Relaxed structures from a DFT study of these cases:
- rutile TiO2 with 2 Gd for Ti and 1 O vacancy in 16 formula units; lowest arrangement found, stress-free
- anatase TiO2 with 2 Gd for Ti and 1 O vacancy in 16 formula units; lowest arrangement found, stress-free
- α-PbO2-type TiO2 with 2 Gd for Ti and 1 O vacancy in 16 formula units; lowest arrangement found, stress-free
- brookite TiO2 with 2 Gd for Ti and 1 O vacancy in 16 formula units; lowest arrangement found, stress-free

They can include metastable forms, forms that only their symmetry keeps from distorting, and reference structures, such as a clean host or a free molecule. Many lattices were held, and may come from another functional. Learned potentials proposed many of the starting structures, and made any amorphous part.

A crystal, started in the brookite structure (2 Gd, 31 O and 14 Ti atoms), relaxed in PBEsol with the lattice free:
47
Lattice="-0.1831 5.5509 5.2381 -0.0254 5.5381 -5.2244 -9.5258 0.175 0.141" pbc="T T T"
Ti -1.334 5.041 -4.663
O -9.559 6.538 -4.063
O -4.639 6.332 -3.266
O -2.299 4.716 -2.948
Ti -6.165 5.334 -2.853
O -2.522 7.381 -2.325
O -7.023 3.648 -2.248
O -7.371 6.517 -2.217
Ti -1.094 3.259 -2.027
Ti -3.394 5.749 -1.961
Ti -1.394 8.809 -1.834
O -9.347 2.176 -1.663
O -4.954 4.779 -1.45
O -9.484 7.712 -1.521
O -0.114 4.774 -1.067
O -4.827 2.143 -0.847
Ti -6.249 9.089 -0.63
Ti -8.522 6.337 -0.495
O -2.061 3.481 -0.406
Ti -6.201 3.581 -0.407
O -4.826 8.014 -0.368
O -2.622 0.614 -0.201
O -2.726 6.021 -0.099
O -2.304 8.844 -0.098
O -7.113 5.176 0.251
O -7.556 7.984 0.292
O -7.372 2.387 0.464
O -6.743 10.445 0.607
Ti -1.207 4.819 0.682
Ti -3.415 7.484 0.716
Gd -3.476 2.547 1.038
O -9.583 6.532 1.038
O -5.206 3.854 1.121
O -0.107 3.596 1.622
O -0.245 9.213 1.597
O -4.764 6.504 1.772
Ti -8.515 2.341 2.022
Ti -6.174 5.258 2.016
Ti -8.411 8.113 1.983
O -2.366 4.367 2.136
O -2.67 7.6 2.488
O -7.388 6.526 2.607
O -7.216 3.782 3.047
Ti -3.994 6.487 3.57
O -5.132 4.993 3.706
O -0.511 4.729 4.235
Gd -8.254 6.115 4.575

A crystal, started in the brookite structure (2 Gd, 31 O and 14 Ti atoms), loosely relaxed in r2SCAN+rVV10 with the lattice free:
47
Lattice="-0.1607 5.531 5.2257 -0.0225 5.5389 -5.2339 -9.5295 0.1526 0.1228" pbc="T T T"
Ti -1.32 5.056 -4.645
O -9.562 6.529 -4.078
O -4.642 6.332 -3.277
O -2.304 4.713 -2.941
Ti -6.154 5.308 -2.882
O -2.504 7.376 -2.354
O -7.027 3.631 -2.271
O -7.366 6.492 -2.249
Ti -1.1 3.25 -2.023
Ti -3.398 5.755 -1.965
Ti -1.394 8.806 -1.838
O -9.353 2.154 -1.675
O -4.942 4.747 -1.481
O -9.475 7.693 -1.545
O -0.11 4.774 -1.07
O -4.829 2.099 -0.865
Ti -6.221 9.032 -0.681
Ti -8.509 6.302 -0.534
O -4.806 7.934 -0.457
Ti -6.195 3.529 -0.448
O -2.049 3.478 -0.4
O -2.618 0.604 -0.203
O -2.708 6.014 -0.11
O -2.306 8.838 -0.109
O -7.107 5.146 0.218
O -7.53 7.947 0.26
O -7.365 2.361 0.446
O -6.688 10.396 0.563
Ti -1.201 4.829 0.688
Ti -3.404 7.477 0.693
Gd -3.472 2.537 1.025
O -9.569 6.511 1.013
O -5.201 3.837 1.083
O -0.106 3.602 1.626
O -0.223 9.196 1.584
O -4.761 6.502 1.745
Ti -8.398 8.066 1.948
Ti -8.504 2.34 2.015
Ti -6.154 5.243 1.966
O -2.365 4.397 2.154
O -2.646 7.566 2.467
O -7.37 6.495 2.587
O -7.215 3.758 3.023
Ti -3.957 6.423 3.542
O -5.096 4.935 3.653
O -0.493 4.708 4.244
Gd -8.23 6.057 4.55

A crystal, started in the brookite structure (2 Gd, 31 O and 14 Ti atoms), loosely relaxed in LDA with the lattice free:
47
Lattice="-0.1758 5.4857 5.1824 -0.0233 5.4845 -5.1809 -9.4514 0.1664 0.1358" pbc="T T T"
Ti -1.312 4.995 -4.604
O -9.477 6.47 -4.026
O -4.599 6.263 -3.243
O -2.285 4.658 -2.919
Ti -6.113 5.269 -2.835
O -2.491 7.301 -2.311
O -6.971 3.608 -2.235
O -7.309 6.454 -2.202
Ti -1.088 3.233 -1.998
Ti -3.368 5.69 -1.937
Ti -1.382 8.73 -1.831
O -9.272 2.147 -1.644
O -9.406 7.631 -1.51
O -4.912 4.721 -1.436
O -0.12 4.728 -1.054
O -4.795 2.105 -0.849
Ti -6.183 8.973 -0.658
Ti -8.436 6.27 -0.508
Ti -6.142 3.51 -0.433
O -2.055 3.452 -0.401
O -4.778 7.884 -0.421
O -2.602 0.611 -0.194
O -2.688 5.958 -0.1
O -2.289 8.756 -0.102
O -7.055 5.117 0.234
O -7.486 7.893 0.27
O -7.313 2.354 0.456
O -6.662 10.318 0.582
Ti -1.201 4.79 0.676
Ti -3.383 7.411 0.7
Gd -3.448 2.513 1.026
O -9.497 6.472 1.03
O -5.166 3.802 1.1
O -0.122 3.568 1.617
O -0.242 9.121 1.571
O -4.725 6.435 1.736
Ti -8.357 8.001 1.947
Ti -8.438 2.328 2.008
Ti -6.121 5.196 1.968
O -2.365 4.341 2.122
O -2.639 7.507 2.462
O -7.322 6.455 2.574
O -7.172 3.738 2.999
Ti -3.94 6.389 3.52
O -5.08 4.912 3.652
O -0.503 4.678 4.195
Gd -8.175 6.026 4.526
